Relaxed crystal structures

SmMg16Al12 (I-43m), relaxed in r2SCAN:
{"group": "I-43m", "cell": {"a": 10.477}, "sites": [["Sm", "2a", 0, 0, 0], ["Mg", "8c", 0.1804, 0.1804, 0.1804], ["Mg", "24g", 0.1418, 0.1418, 0.4616], ["Al", "24g", 0.0911, 0.0911, 0.7217]]}

Mg17Al12 (I-43m), relaxed in r2SCAN:
{"group": "I-43m", "cell": {"a": 10.444}, "sites": [["Mg", "2a", 0, 0, 0], ["Mg", "8c", 0.1725, 0.1725, 0.1725], ["Mg", "24g", 0.1432, 0.1432, 0.4596], ["Al", "24g", 0.0903, 0.0903, 0.7244]]}

Lu5Mg24 (I-43m), relaxed in r2SCAN:
{"group": "I-43m", "cell": {"a": 11.115}, "sites": [["Lu", "2a", 0, 0, 0], ["Lu", "8c", 0.1865, 0.1865, 0.1865], ["Mg", "24g", 0.1439, 0.1439, 0.4667], ["Mg", "24g", 0.0901, 0.0901, 0.7193]]}

LiMg24Zr4 (I-43m), relaxed in r2SCAN:
{"group": "I-43m", "cell": {"a": 10.911}, "sites": [["Li", "2a", 0, 0, 0], ["Zr", "8c", 0.1855, 0.1855, 0.1855], ["Mg", "24g", 0.1465, 0.1465, 0.461], ["Mg", "24g", 0.0906, 0.0906, 0.7186]]}

Li12Mg17 (I-43m), relaxed in r2SCAN:
{"group": "I-43m", "cell": {"a": 10.622}, "sites": [["Mg", "2a", 0, 0, 0], ["Mg", "8c", 0.1814, 0.1814, 0.1814], ["Mg", "24g", 0.1435, 0.1435, 0.4644], ["Li", "24g", 0.088, 0.088, 0.7248]]}

Li16CaMg12 (I-43m), relaxed in r2SCAN:
{"group": "I-43m", "cell": {"a": 10.77}, "sites": [["Ca", "2a", 0, 0, 0], ["Li", "8c", 0.1868, 0.1868, 0.1868], ["Mg", "24g", 0.1421, 0.1421, 0.4553], ["Li", "24g", 0.0919, 0.0919, 0.7151]]}

Mg16ZrAl12 (I-43m), relaxed in r2SCAN:
{"group": "I-43m", "cell": {"a": 10.404}, "sites": [["Zr", "2a", 0, 0, 0], ["Mg", "8c", 0.1758, 0.1758, 0.1758], ["Mg", "24g", 0.1425, 0.1425, 0.4613], ["Al", "24g", 0.0893, 0.0893, 0.7261]]}

Mg16NbAl12 (I-43m), relaxed in r2SCAN:
{"group": "I-43m", "cell": {"a": 10.361}, "sites": [["Nb", "2a", 0, 0, 0], ["Mg", "8c", 0.1715, 0.1715, 0.1715], ["Mg", "24g", 0.1431, 0.1431, 0.4598], ["Al", "24g", 0.0889, 0.0889, 0.7272]]}

Li12LaMg16 (I-43m), relaxed in r2SCAN:
{"group": "I-43m", "cell": {"a": 10.804}, "sites": [["La", "2a", 0, 0, 0], ["Mg", "8c", 0.1852, 0.1852, 0.1852], ["Mg", "24g", 0.1424, 0.1424, 0.4604], ["Li", "24g", 0.091, 0.091, 0.7159]]}

Li4Mg12ZrAl12 (I-43m), relaxed in r2SCAN:
{"group": "I-43m", "cell": {"a": 10.328}, "sites": [["Zr", "2a", 0, 0, 0], ["Li", "8c", 0.1713, 0.1713, 0.1713], ["Mg", "24g", 0.142, 0.142, 0.4561], ["Al", "24g", 0.0895, 0.0895, 0.7255]]}

Mg12ZrAl16 (I-43m), relaxed in PBEsol:
{"group": "I-43m", "cell": {"a": 10.348}, "sites": [["Zr", "2a", 0, 0, 0], ["Al", "8c", 0.1627, 0.1627, 0.1627], ["Mg", "24g", 0.1424, 0.1424, 0.45], ["Al", "24g", 0.0893, 0.0893, 0.7255]]}

Ca4Mg12ZrAl12 (I-43m), relaxed in r2SCAN:
{"group": "I-43m", "cell": {"a": 10.614}, "sites": [["Zr", "2a", 0, 0, 0], ["Ca", "8c", 0.1865, 0.1865, 0.1865], ["Mg", "24g", 0.1438, 0.1438, 0.4718], ["Al", "24g", 0.0888, 0.0888, 0.7277]]}

Na5Mg12Al12 (I-43m), relaxed in PBEsol:
{"group": "I-43m", "cell": {"a": 10.604}, "sites": [["Na", "2a", 0, 0, 0], ["Na", "8c", 0.1791, 0.1791, 0.1791], ["Mg", "24g", 0.1426, 0.1426, 0.4612], ["Al", "24g", 0.091, 0.091, 0.7204]]}

Mg24Al5 (I-43m), relaxed in PBEsol:
{"group": "I-43m", "cell": {"a": 10.835}, "sites": [["Al", "2a", 0, 0, 0], ["Al", "8c", 0.1603, 0.1603, 0.1603], ["Mg", "24g", 0.1369, 0.1369, 0.443], ["Mg", "24g", 0.0927, 0.0927, 0.7185]]}

Li17Mg12 (I-43m), relaxed in PBEsol:
{"group": "I-43m", "cell": {"a": 10.602}, "sites": [["Li", "2a", 0, 0, 0], ["Li", "8c", 0.1822, 0.1822, 0.1822], ["Mg", "24g", 0.1427, 0.1427, 0.4564], ["Li", "24g", 0.089, 0.089, 0.723]]}

Li5Mg24 (I-43m), relaxed in PBEsol:
{"group": "I-43m", "cell": {"a": 10.986}, "sites": [["Li", "2a", 0, 0, 0], ["Li", "8c", 0.1782, 0.1782, 0.1782], ["Mg", "24g", 0.1382, 0.1382, 0.4509], ["Mg", "24g", 0.0929, 0.0929, 0.7175]]}

Ca5Mg12Al12 (I-43m), relaxed in r2SCAN:
{"group": "I-43m", "cell": {"a": 10.72}, "sites": [["Ca", "2a", 0, 0, 0], ["Ca", "8c", 0.1871, 0.1871, 0.1871], ["Mg", "24g", 0.1442, 0.1442, 0.4715], ["Al", "24g", 0.0897, 0.0897, 0.7232]]}
